Relaxed surfaces of In2GeMgN4 (I-4)

Miller indices refer to the conventional cell with roughly a = 4.8 Å, c = 9.4 Å. A slab's termination, or an adsorbate's site, needn't be the most stable one. Unless it was free, the lattice is the bulk crystal's, which may come from another functional.

A (102) slab (7 Ge, 14 In, 7 Mg and 28 N atoms), relaxed in r2SCAN+rVV10 with the first 24 atoms held:
56
Lattice="4.7516 0 0 0 13.4461 0 0 0 24.7011" pbc="T T F"
N 3.473 11.833 10.532
Mg 0 0.003 10.695
N 3.725 1.797 10.68
Ge 0 3.365 10.695
In 0 6.726 10.695
In 0 10.088 10.695
N 3.654 4.883 10.759
N 3.403 8.393 10.808
N 1.097 3.431 12.212
In 2.376 1.686 12.375
Mg 2.376 5.047 12.375
N 1.349 6.841 12.361
Ge 2.376 8.409 12.375
N 1.278 9.927 12.44
In 2.376 11.77 12.375
N 1.027 13.436 12.489
N 3.473 8.475 13.893
N 3.725 11.885 14.041
Ge 0 0.007 14.056
N 3.654 1.524 14.121
In 0 3.368 14.056
In 0 6.73 14.056
Mg 0 10.091 14.056
N 3.403 5.034 14.17
N 3.549 1.791 7.149
N 3.726 5.187 7.315
Mg 4.633 3.418 7.4
N 3.679 8.259 7.351
N 3.375 11.748 7.413
In 4.551 0.052 7.471
In 4.6 10.078 7.481
Ge 4.521 6.724 7.633
In 2.401 1.698 8.939
N 1.144 6.799 8.859
In 2.369 5.016 8.977
Mg 2.369 8.424 8.961
N 1.354 10.203 8.98
Ge 2.372 11.774 8.992
N 1.288 13.283 9.04
N 1.038 3.351 9.114
N 1.115 0.078 15.587
In 2.371 11.82 15.736
Mg 2.377 1.71 15.797
N 1.345 3.494 15.757
Ge 2.385 5.059 15.784
N 1.262 6.565 15.809
In 2.381 8.356 15.791
N 1.119 10.096 15.829
Ge 4.549 10.078 17.091
In 4.593 0.041 17.327
In 4.526 3.423 17.275
N 3.4 5.166 17.305
Mg 4.641 6.706 17.32
N 3.816 8.512 17.377
N 3.695 11.602 17.477
N 3.463 1.693 17.577

A (110) slab (8 Ge, 16 In, 8 Mg and 32 N atoms), relaxed in r2SCAN+rVV10:
64
Lattice="6.7198 0 0 0 9.5125 0 0 0 27.7796" pbc="T T F"
N 2.775 9.168 7.091
Mg 1.887 1.783 7.301
In 1.905 7.428 7.516
N 1.478 3.711 7.623
N 5.239 5.515 8.541
Ge 0.229 4.637 8.712
In 3.238 4.582 8.669
N 4.713 1.202 8.842
Ge 3.275 0.066 8.917
N 1.492 6.073 8.949
In 6.488 0.211 9.216
N 1.699 1.04 9.151
N 6.693 3.676 10.343
In 5.057 6.892 10.264
N 3.375 8.273 10.257
Mg 4.992 2.501 10.456
Mg 1.68 7.174 10.639
In 1.655 2.437 10.708
N 3.359 3.693 10.709
N 6.683 8.287 10.773
N 5.236 1.111 12.081
Ge 3.346 4.779 12.217
In 6.702 4.794 12.188
N 1.844 5.897 12.223
N 4.843 5.893 12.179
In 3.408 9.435 12.156
N 1.525 1.016 12.338
Ge 6.704 9.453 12.272
N 3.298 3.631 13.712
In 5.036 2.378 13.813
Mg 5.024 7.094 13.841
N 6.651 8.363 13.779
Mg 1.696 2.338 13.938
N 0.069 3.607 14.001
In 1.684 7.135 13.967
N 3.422 8.387 14.067
N 5.195 5.772 15.441
Ge 0.016 4.696 15.508
In 0.018 0.038 15.592
Ge 3.374 0.022 15.563
N 1.877 1.137 15.601
N 4.876 1.14 15.556
In 3.312 4.678 15.623
N 1.484 5.867 15.698
N 0.037 3.531 17.006
Mg 5.04 2.417 17.14
In 5.065 7.193 17.072
N 3.361 8.449 17.07
Mg 1.727 7.258 17.324
N 0.026 8.432 17.437
In 1.663 2.136 17.516
N 3.345 3.517 17.523
In 0.232 4.968 18.563
N 5.021 5.796 18.629
N 5.228 1.317 18.831
Ge 3.445 4.822 18.863
N 2.007 5.959 18.937
In 3.482 9.338 19.111
Ge 6.491 9.394 19.068
N 1.481 0.759 19.239
N 5.242 8.467 20.157
In 4.815 2.672 20.264
Mg 4.833 6.539 20.479
N 3.945 4.412 20.689

A (112) slab (4 Ge, 8 In, 4 Mg and 16 N atoms), relaxed in r2SCAN+rVV10 with the first 12 atoms held:
32
Lattice="5.8233 0 0 0 6.7198 0 0 0 25.1318" pbc="T T F"
In 1.946 0 10.601
In 4.858 1.68 10.601
Ge 1.946 3.36 10.601
Mg 4.858 5.04 10.601
N 1.994 3.31 12.473
N 4.888 1.502 12.74
N 4.945 5.218 12.658
N 1.788 0.05 12.764
Ge 0.008 0 13.345
Mg 2.919 1.68 13.345
In 0.008 3.36 13.345
In 2.919 5.04 13.345
N 3.132 5.222 7.188
N 5.717 0.094 7.342
N 3.077 1.527 7.259
Mg 1.165 1.522 7.834
In 1.134 5.286 7.819
Ge 3.977 0.042 7.864
In 3.691 3.361 7.89
N 3.927 6.67 9.786
N 1.056 1.877 9.883
N 0.995 4.837 9.949
N 3.732 3.417 10.071
N 0.058 6.696 15.203
N 2.765 1.871 15.383
N 5.656 3.526 15.411
N 3.02 4.852 15.798
Mg 0.996 5.058 15.884
Ge 3.967 3.138 16.133
In 3.924 0.135 16.199
In 0.778 1.77 16.204
N 4.724 1.842 17.368

A (103) slab (4 Ge, 8 In, 4 Mg and 16 N atoms), relaxed in r2SCAN+rVV10 with the first 12 atoms held:
32
Lattice="4.7516 0 0 -2.3758 8.5687 0 0 0 24.5915" pbc="T T F"
In 2.376 0.664 10.467
N 1.097 2.407 10.649
Mg 2.376 3.96 11.126
N 1.349 5.722 11.464
Ge 2.376 7.256 11.786
N 3.654 0.163 12.147
In 0 1.984 12.445
N 3.403 3.595 12.883
In 0 5.28 13.104
N -1.278 7.023 13.287
Mg 2.376 0.008 13.764
N 1.349 1.77 14.101
In 2.274 1.179 7.175
N 1.002 2.836 7.565
In 2.165 4.549 7.956
N 1.177 6.342 8.006
Mg 2.284 7.86 8.578
N 3.719 1.078 8.796
Ge -0.001 2.606 9.125
N -1.089 4.094 9.449
In 0.015 5.936 9.754
N -1.324 7.551 10.233
Ge 2.379 3.28 14.447
N 1.268 4.762 14.807
In 2.38 6.556 15.138
N 1.161 8.266 15.478
In 0.007 1.454 15.846
N 3.473 3.106 15.91
Mg -0.1 4.662 16.346
N -0.907 6.435 16.696
Ge -0.182 8.05 16.692
N 1.47 0.978 17.32
